Relaxed structures from a DFT study of a free-standing (001) film of 6 cation layers cut from polar orthorhombic (Pca21) HfO2; polar axis c, with 2 × (O replaced by 2 F) on each face per 26 Å² cell, faces named by its polarization as cut

They can include metastable forms, forms that only their symmetry keeps from distorting, and reference structures, such as a clean host or a free molecule. Many lattices were held, and may come from another functional. Learned potentials proposed many of the starting structures, and made any amorphous part.

A film (8 F, 12 Hf and 20 O atoms), relaxed in r2SCAN+rVV10:
40
Lattice="5.0147 0 0 0 5.2247 0 0 0 29.5" pbc="T T F"
F 2.279 0.257 6.989
F 2.748 2.87 6.989
F 0.169 2.431 7.527
F 4.858 5.043 7.528
Hf 3.562 1.338 8.222
Hf 1.466 3.95 8.222
O 2.241 2.357 9.344
O 2.786 4.969 9.344
O 4.697 1.279 9.933
O 0.331 3.892 9.933
Hf 1.066 2.258 11.033
Hf 3.961 4.87 11.033
O 2.489 0.989 11.941
O 2.539 3.601 11.941
O 0.03 0.863 12.434
O 4.997 3.475 12.434
Hf 3.569 2.206 13.339
Hf 1.459 4.818 13.339
O 2.908 0.507 14.408
O 2.119 3.119 14.407
O 4.627 2.233 15.092
O 0.401 4.846 15.093
Hf 3.966 0.534 16.161
Hf 1.061 3.146 16.161
O 2.49 1.877 17.065
O 2.538 4.489 17.065
O 0.031 1.751 17.559
O 4.996 4.363 17.559
Hf 1.454 0.482 18.467
Hf 3.573 3.094 18.467
O 2.838 1.46 19.566
O 2.188 4.072 19.566
O 0.28 0.384 20.156
O 4.748 2.996 20.156
Hf 3.973 1.402 21.277
Hf 1.054 4.014 21.277
F 2.351 0.308 21.972
F 2.676 2.921 21.972
F 0.24 2.483 22.511
F 4.787 5.096 22.511
